Relaxed crystal structures

Sr2MnZrO6 (Fm-3m), relaxed in r2SCAN:
{"group": "Fm-3m", "cell": {"a": 7.913}, "sites": [["Sr", "8c", 0.25, 0.25, 0.25], ["Mn", "4a", 0, 0, 0], ["Zr", "4b", 0.5, 0.5, 0.5], ["O", "24e", 0.2391, 0, 0]]}

Sr2MnTiO6 (Fm-3m), relaxed in r2SCAN:
{"group": "Fm-3m", "cell": {"a": 7.692}, "sites": [["Sr", "8c", 0.25, 0.25, 0.25], ["Mn", "4a", 0, 0, 0], ["Ti", "4b", 0.5, 0.5, 0.5], ["O", "24e", 0.2464, 0, 0]]}

Ba2MnTeO6 (Fm-3m), relaxed in r2SCAN:
{"group": "Fm-3m", "cell": {"a": 8.216}, "sites": [["Ba", "8c", 0.25, 0.25, 0.25], ["Mn", "4a", 0, 0, 0], ["Te", "4b", 0.5, 0.5, 0.5], ["O", "24e", 0.2627, 0, 0]]}

Sr2MnTeO6 (Fm-3m), relaxed in r2SCAN:
{"group": "Fm-3m", "cell": {"a": 8.033}, "sites": [["Sr", "8c", 0.25, 0.25, 0.25], ["Mn", "4a", 0, 0, 0], ["Te", "4b", 0.5, 0.5, 0.5], ["O", "24e", 0.2598, 0, 0]]}

Pb2MnTeO6 (Fm-3m), relaxed in r2SCAN:
{"group": "Fm-3m", "cell": {"a": 8.083}, "sites": [["Pb", "8c", 0.25, 0.25, 0.25], ["Mn", "4a", 0, 0, 0], ["Te", "4b", 0.5, 0.5, 0.5], ["O", "24e", 0.2605, 0, 0]]}

Sr2MnScO6 (Fm-3m), relaxed in r2SCAN:
{"group": "Fm-3m", "cell": {"a": 7.861}, "sites": [["Sr", "8c", 0.25, 0.25, 0.25], ["Mn", "4a", 0, 0, 0], ["Sc", "4b", 0.5, 0.5, 0.5], ["O", "24e", 0.2382, 0, 0]]}

Sr2MnSbO6 (Fm-3m), relaxed in r2SCAN:
{"group": "Fm-3m", "cell": {"a": 7.917}, "sites": [["Sr", "8c", 0.25, 0.25, 0.25], ["Mn", "4a", 0, 0, 0], ["Sb", "4b", 0.5, 0.5, 0.5], ["O", "24e", 0.2504, 0, 0]]}

BaMn3O4 (Fm-3m), relaxed in r2SCAN:
{"group": "Fm-3m", "cell": {"a": 9.52}, "sites": [["Ba", "4a", 0, 0, 0], ["Ba", "4b", 0.5, 0.5, 0.5], ["Mn", "24d", 0, 0.25, 0.25], ["O", "32f", 0.1517, 0.1517, 0.1517]]}

Na2MnWO6 (Fm-3m), relaxed in r2SCAN:
{"group": "Fm-3m", "cell": {"a": 7.533}, "sites": [["Na", "8c", 0.25, 0.25, 0.25], ["Mn", "4a", 0, 0, 0], ["W", "4b", 0.5, 0.5, 0.5], ["O", "24e", 0.2478, 0, 0]]}

Ag2MnWO6 (Fm-3m), relaxed in r2SCAN:
{"group": "Fm-3m", "cell": {"a": 7.6}, "sites": [["Ag", "8c", 0.25, 0.25, 0.25], ["Mn", "4a", 0, 0, 0], ["W", "4b", 0.5, 0.5, 0.5], ["O", "24e", 0.2479, 0, 0]]}

Sr2MnPtO6 (Fm-3m), relaxed in r2SCAN:
{"group": "Fm-3m", "cell": {"a": 7.782}, "sites": [["Sr", "8c", 0.25, 0.25, 0.25], ["Mn", "4a", 0, 0, 0], ["Pt", "4b", 0.5, 0.5, 0.5], ["O", "24e", 0.2438, 0, 0]]}
